Relaxed structures: Sn(100) on Nb-ended Nb2AlC(0001) (211 MAX structure)

The metal film is strained to fit the substrate, and the learned potential PET-MAD placed it. DFT then relaxed the substrate's upper half and the film's two nearest planes, with the rest of the film rigid.

The strained film alone (40 Sn atoms), relaxed in r2SCAN+rVV10:
40
Lattice="-3.099 5.3676 0 -13.9453 -8.0513 0 0 0 33.6651" pbc="T T F"
Sn -7.094 -1.852 19.628
Sn -4.362 -0.194 19.635
Sn -5.737 2.599 19.636
Sn -2.953 4.172 19.644
Sn -12.747 -5.013 19.67
Sn -9.951 -3.388 19.66
Sn -14.093 -2.213 19.678
Sn -11.313 -0.603 19.669
Sn -8.473 0.936 19.667
Sn -1.539 1.402 19.655
Sn -14.11 -5.872 22.301
Sn -11.331 -4.225 22.285
Sn -15.479 -3.075 22.288
Sn -8.547 -2.613 22.287
Sn -12.707 -1.439 22.291
Sn -5.773 -0.996 22.27
Sn -9.916 0.18 22.277
Sn -2.966 0.585 22.273
Sn -7.12 1.809 22.298
Sn -4.323 3.374 22.288
Sn -12.289 -4.772 25.173
Sn -9.5 -3.162 25.173
Sn -14.535 -2.491 25.173
Sn -6.71 -1.552 25.173
Sn -11.746 -0.881 25.173
Sn -3.921 0.059 25.173
Sn -8.957 0.73 25.173
Sn -1.132 1.669 25.173
Sn -6.168 2.34 25.173
Sn -3.379 3.95 25.173
Sn -14.38 -5.98 28.106
Sn -11.591 -4.369 28.106
Sn -15.233 -2.893 28.106
Sn -8.802 -2.759 28.106
Sn -12.443 -1.283 28.106
Sn -6.013 -1.149 28.106
Sn -9.654 0.327 28.106
Sn -3.224 0.461 28.106
Sn -6.865 1.937 28.106
Sn -4.076 3.548 28.106

The substrate's slab alone (24 Al, 24 C and 48 Nb atoms), relaxed in r2SCAN+rVV10:
96
Lattice="-3.099 5.3676 0 -13.9453 -8.0513 0 0 0 33.6651" pbc="T T F"
Al -13.945 -6.262 5.5
Al -10.846 -6.262 5.5
Al -15.495 -3.578 5.5
Al -12.396 -3.578 5.5
Al -9.297 -3.578 5.5
Al -6.198 -3.578 5.5
Al -10.846 -0.894 5.5
Al -7.747 -0.894 5.5
Al -4.648 -0.894 5.5
Al -1.549 -0.894 5.5
Al -6.198 1.789 5.5
Al -3.099 1.789 5.5
Nb -12.393 -7.156 7.708
Nb -13.943 -4.472 7.708
Nb -10.844 -4.472 7.708
Nb -7.745 -4.472 7.708
Nb -12.393 -1.788 7.708
Nb -9.294 -1.788 7.708
Nb -6.195 -1.788 7.708
Nb -3.096 -1.788 7.708
Nb -7.745 0.896 7.708
Nb -4.646 0.896 7.708
Nb -1.547 0.896 7.708
Nb -3.096 3.58 7.708
C -12.395 -5.367 8.96
C -9.296 -5.367 8.96
C -13.944 -2.683 8.96
C -10.845 -2.683 8.96
C -7.746 -2.683 8.96
C -4.647 -2.683 8.96
C -9.296 0 8.96
C -6.197 0.001 8.96
C -3.098 0 8.96
C 0.001 0 8.96
C -4.647 2.684 8.96
C -1.548 2.684 8.96
Nb -13.945 -6.262 10.206
Nb -10.846 -6.262 10.206
Nb -15.495 -3.578 10.206
Nb -12.396 -3.578 10.206
Nb -9.297 -3.578 10.206
Nb -6.198 -3.578 10.206
Nb -10.846 -0.895 10.206
Nb -7.747 -0.895 10.206
Nb -4.648 -0.895 10.206
Nb -1.55 -0.895 10.206
Nb -6.198 1.789 10.206
Nb -3.099 1.789 10.206
Al -12.396 -7.157 12.439
Al -13.945 -4.473 12.439
Al -10.846 -4.473 12.439
Al -7.747 -4.473 12.439
Al -12.396 -1.789 12.439
Al -9.297 -1.789 12.439
Al -6.198 -1.789 12.439
Al -3.099 -1.789 12.439
Al -7.747 0.895 12.439
Al -4.648 0.895 12.439
Al -1.55 0.895 12.439
Al -3.099 3.578 12.439
Nb -13.945 -6.264 14.69
Nb -15.494 -3.58 14.69
Nb -12.395 -3.58 14.69
Nb -9.296 -3.58 14.69
Nb -13.945 -0.896 14.69
Nb -10.846 -0.896 14.69
Nb -7.747 -0.896 14.69
Nb -4.648 -0.896 14.69
Nb -9.296 1.787 14.69
Nb -6.197 1.787 14.69
Nb -3.099 1.787 14.69
Nb -4.648 4.471 14.69
C -12.395 -5.369 15.952
C -13.944 -2.686 15.952
C -10.845 -2.685 15.952
C -7.746 -2.685 15.952
C -12.395 -0.002 15.952
C -9.296 -0.002 15.952
C -6.197 -0.002 15.952
C -3.098 -0.002 15.952
C -7.746 2.682 15.952
C -4.647 2.682 15.952
C -1.548 2.682 15.952
C -3.098 5.366 15.952
Nb -13.944 -4.475 17.129
Nb -10.845 -4.475 17.129
Nb -15.493 -1.791 17.129
Nb -12.394 -1.791 17.129
Nb -9.296 -1.791 17.129
Nb -6.197 -1.791 17.129
Nb -10.845 0.893 17.129
Nb -7.746 0.893 17.129
Nb -4.647 0.893 17.129
Nb -1.548 0.893 17.129
Nb -6.197 3.577 17.129
Nb -3.098 3.577 17.129

The strained film alone (40 Sn atoms), relaxed in r2SCAN+rVV10:
40
Lattice="-3.099 5.3676 0 -13.9453 -8.0513 0 0 0 33.6651" pbc="T T F"
Sn -12.743 -5.114 19.749
Sn -9.954 -3.503 19.749
Sn -14.136 -2.34 19.746
Sn -7.165 -1.893 19.749
Sn -11.347 -0.73 19.746
Sn -4.376 -0.283 19.749
Sn -8.558 0.881 19.746
Sn -1.587 1.327 19.749
Sn -5.769 2.491 19.746
Sn -2.979 4.101 19.746
Sn -14.133 -5.914 22.372
Sn -11.344 -4.304 22.372
Sn -15.516 -3.134 22.373
Sn -8.555 -2.694 22.372
Sn -12.727 -1.524 22.372
Sn -5.766 -1.084 22.372
Sn -9.938 0.086 22.372
Sn -2.977 0.527 22.372
Sn -7.149 1.696 22.372
Sn -4.36 3.307 22.372
Sn -12.305 -4.862 25.259
Sn -9.516 -3.252 25.259
Sn -14.552 -2.581 25.259
Sn -6.727 -1.642 25.259
Sn -11.763 -0.971 25.259
Sn -3.938 -0.032 25.259
Sn -8.974 0.639 25.259
Sn -1.149 1.579 25.259
Sn -6.185 2.25 25.259
Sn -3.395 3.86 25.259
Sn -14.397 -6.07 28.193
Sn -11.608 -4.46 28.193
Sn -15.249 -2.984 28.193
Sn -8.819 -2.849 28.193
Sn -12.46 -1.373 28.193
Sn -6.03 -1.239 28.193
Sn -9.671 0.237 28.193
Sn -3.241 0.371 28.193
Sn -6.882 1.847 28.193
Sn -4.093 3.457 28.193
